Relaxed structures: Pt(001) on YOF(0001) (rhombohedral oxyfluoride structure)

The metal film is strained to fit the substrate, and the learned potential PET-MAD placed it. DFT then relaxed the substrate's upper half and the film's two nearest planes, with the rest of the film rigid.

The interface (28 F, 28 O, 44 Pt and 28 Y atoms), relaxed in r2SCAN+rVV10:
128
Lattice="5.679 3.2788 0 -3.786 13.1151 0 0 0 30.5178" pbc="T T F"
F 1.892 3.277 5.5
F 5.678 3.278 5.5
F -0.001 6.556 5.5
F 3.785 6.556 5.5
F -1.894 9.835 5.5
F 1.892 9.835 5.5
F -0.001 13.114 5.5
Y 1.892 1.092 6.562
Y 0 4.37 6.562
Y 3.785 4.37 6.562
Y -1.893 7.649 6.562
Y 1.893 7.649 6.562
Y -0.001 10.928 6.562
Y 1.892 14.207 6.562
O -0.001 2.185 7.127
O 3.785 2.185 7.127
O 1.892 5.463 7.127
O -0.001 8.742 7.127
O 3.785 8.742 7.127
O -1.894 12.021 7.127
O 1.892 12.021 7.127
O 1.893 1.092 8.813
O 0 4.371 8.813
O 3.786 4.371 8.813
O -1.893 7.65 8.813
O 1.893 7.65 8.813
O 0 10.928 8.813
O 1.893 14.207 8.813
Y 0 2.185 9.375
Y 3.786 2.185 9.375
Y 1.893 5.464 9.375
Y 0 8.743 9.375
Y 3.786 8.743 9.375
Y -1.893 12.021 9.375
Y 1.893 12.021 9.375
F 0 0 10.426
F 1.893 3.279 10.426
F 0 6.558 10.426
F 3.786 6.558 10.426
F -1.893 9.836 10.426
F 1.893 9.836 10.426
F 0 13.115 10.426
F -0.003 2.182 11.799
F 1.892 5.462 11.796
F 0.004 8.743 11.8
F 3.788 8.742 11.798
F -1.892 12.019 11.798
F 1.896 12.021 11.799
F -0.002 15.297 11.799
Y 1.887 3.271 12.843
Y 0.006 6.556 12.844
Y 3.786 6.554 12.844
Y -1.888 9.836 12.845
Y 1.898 9.833 12.847
Y 0.003 13.114 12.845
Y 1.888 16.389 12.846
O 0 4.37 13.41
O 3.776 4.366 13.409
O -1.887 7.648 13.41
O 1.9 7.646 13.412
O 0.006 10.931 13.413
O -1.899 14.199 13.408
O 1.897 14.207 13.412
O 1.883 3.264 15.099
O 5.663 3.281 15.102
O 3.794 6.546 15.099
O 0.013 6.553 15.095
O -1.886 9.836 15.091
O 1.9 9.827 15.094
O 0 13.125 15.095
Y 0 4.378 15.662
Y 3.77 4.366 15.657
Y -1.89 7.649 15.66
Y 1.901 7.647 15.67
Y 0.006 10.931 15.664
Y -1.897 14.19 15.66
Y 1.904 14.2 15.668
F -0.008 2.183 16.73
F 3.768 2.19 16.714
F 1.906 5.443 16.699
F 0.003 8.741 16.67
F 3.806 8.735 16.674
F -1.899 12.026 16.669
F 1.895 12.02 16.655
Pt -0.284 1.779 19.162
Pt 3.731 2.779 19.174
Pt 1.449 4.199 19.228
Pt -0.728 5.76 19.215
Pt 3.223 6.648 19.24
Pt 0.977 8.102 19.227
Pt -1.275 9.613 19.24
Pt 2.692 10.498 19.25
Pt 0.426 11.956 19.234
Pt -1.777 13.492 19.247
Pt 2.152 14.347 19.257
Pt 1.737 2.297 21.085
Pt -0.493 3.775 21.083
Pt 3.461 4.672 21.088
Pt 1.23 6.169 21.09
Pt -1.006 7.663 21.102
Pt 2.956 8.557 21.097
Pt 0.708 10.042 21.103
Pt -1.533 11.536 21.102
Pt 2.423 12.427 21.101
Pt 0.186 13.931 21.092
Pt 1.908 16.315 21.097
Pt -0.235 1.85 22.976
Pt 3.723 2.744 22.976
Pt 1.485 4.234 22.976
Pt -0.752 5.725 22.976
Pt 3.206 6.619 22.976
Pt 0.969 8.109 22.976
Pt -1.268 9.599 22.976
Pt 2.69 10.494 22.976
Pt 0.453 11.984 22.976
Pt -1.784 13.474 22.976
Pt 2.174 14.368 22.976
Pt 1.744 2.297 24.939
Pt -0.493 3.787 24.939
Pt 3.465 4.681 24.939
Pt 1.227 6.172 24.939
Pt -1.01 7.662 24.939
Pt 2.948 8.556 24.939
Pt 0.711 10.047 24.939
Pt -1.526 11.537 24.939
Pt 2.432 12.431 24.939
Pt 0.195 13.921 24.939
Pt 1.916 16.306 24.939

The substrate's slab alone (28 F, 28 O and 28 Y atoms), relaxed in r2SCAN+rVV10:
84
Lattice="5.679 3.2788 0 -3.786 13.1151 0 0 0 30.5178" pbc="T T F"
F 1.892 3.277 5.5
F 5.678 3.278 5.5
F -0.001 6.556 5.5
F 3.785 6.556 5.5
F -1.894 9.835 5.5
F 1.892 9.835 5.5
F -0.001 13.114 5.5
Y 1.892 1.092 6.562
Y 0 4.37 6.562
Y 3.785 4.37 6.562
Y -1.893 7.649 6.562
Y 1.893 7.649 6.562
Y -0.001 10.928 6.562
Y 1.892 14.207 6.562
O -0.001 2.185 7.127
O 3.785 2.185 7.127
O 1.892 5.463 7.127
O -0.001 8.742 7.127
O 3.785 8.742 7.127
O -1.894 12.021 7.127
O 1.892 12.021 7.127
O 1.893 1.092 8.813
O 0 4.371 8.813
O 3.786 4.371 8.813
O -1.893 7.65 8.813
O 1.893 7.65 8.813
O 0 10.928 8.813
O 1.893 14.207 8.813
Y 0 2.185 9.375
Y 3.786 2.185 9.375
Y 1.893 5.464 9.375
Y 0 8.743 9.375
Y 3.786 8.743 9.375
Y -1.893 12.021 9.375
Y 1.893 12.021 9.375
F 0 0 10.426
F 1.893 3.279 10.426
F 0 6.558 10.426
F 3.786 6.558 10.426
F -1.893 9.836 10.426
F 1.893 9.836 10.426
F 0 13.115 10.426
F 0 2.186 11.783
F 3.786 2.186 11.783
F 1.893 5.465 11.783
F 0 8.743 11.783
F 3.786 8.743 11.783
F -1.893 12.022 11.783
F 1.893 12.022 11.783
Y 0 -0.001 12.832
Y 1.893 3.278 12.832
Y 0 6.557 12.832
Y 3.786 6.557 12.832
Y -1.893 9.836 12.832
Y 1.893 9.836 12.832
Y 0 13.114 12.832
O 1.892 1.092 13.394
O -0.001 4.371 13.394
O 3.786 4.371 13.394
O -1.893 7.65 13.394
O 1.893 7.65 13.394
O 0 10.929 13.394
O 1.893 14.207 13.394
O 1.892 3.278 15.077
O 5.678 3.278 15.077
O -0.001 6.556 15.077
O 3.785 6.556 15.077
O -1.894 9.835 15.077
O 1.892 9.835 15.077
O -0.001 13.114 15.077
Y 1.892 1.092 15.643
Y -0.001 4.371 15.643
Y 3.785 4.371 15.643
Y -1.894 7.649 15.643
Y 1.892 7.649 15.643
Y -0.001 10.928 15.643
Y 1.892 14.207 15.643
F -0.001 2.185 16.704
F 3.785 2.185 16.704
F 1.892 5.464 16.704
F -0.001 8.742 16.704
F 3.785 8.742 16.704
F -1.894 12.021 16.704
F 1.892 12.021 16.704

The strained film alone (44 Pt atoms), relaxed in r2SCAN+rVV10:
44
Lattice="5.679 3.2788 0 -3.786 13.1151 0 0 0 30.5178" pbc="T T F"
Pt -0.227 1.861 19.154
Pt 3.731 2.755 19.154
Pt 1.494 4.245 19.154
Pt -0.744 5.736 19.154
Pt 3.215 6.63 19.154
Pt 0.977 8.12 19.154
Pt -1.26 9.611 19.154
Pt 2.698 10.505 19.154
Pt 0.461 11.995 19.154
Pt -1.776 13.485 19.154
Pt 2.182 14.38 19.154
Pt 1.754 2.309 21.014
Pt -0.483 3.799 21.014
Pt 3.475 4.694 21.014
Pt 1.238 6.184 21.014
Pt -0.999 7.674 21.014
Pt 2.959 8.569 21.014
Pt 0.722 10.059 21.014
Pt -1.516 11.549 21.014
Pt 2.443 12.443 21.014
Pt -3.753 13.04 21.014
Pt 0.205 13.934 21.014
Pt -0.221 1.864 22.896
Pt 3.737 2.759 22.896
Pt 1.5 4.249 22.896
Pt -0.738 5.739 22.896
Pt 3.22 6.633 22.896
Pt 0.983 8.124 22.896
Pt -1.254 9.614 22.896
Pt 2.704 10.508 22.896
Pt 0.467 11.999 22.896
Pt -1.77 13.489 22.896
Pt 2.188 14.383 22.896
Pt 1.758 2.312 24.859
Pt -0.479 3.802 24.859
Pt 3.479 4.696 24.859
Pt 1.242 6.186 24.859
Pt -0.996 7.677 24.859
Pt 2.962 8.571 24.859
Pt 0.725 10.061 24.859
Pt -1.512 11.552 24.859
Pt 2.446 12.446 24.859
Pt -3.749 13.042 24.859
Pt 0.209 13.936 24.859
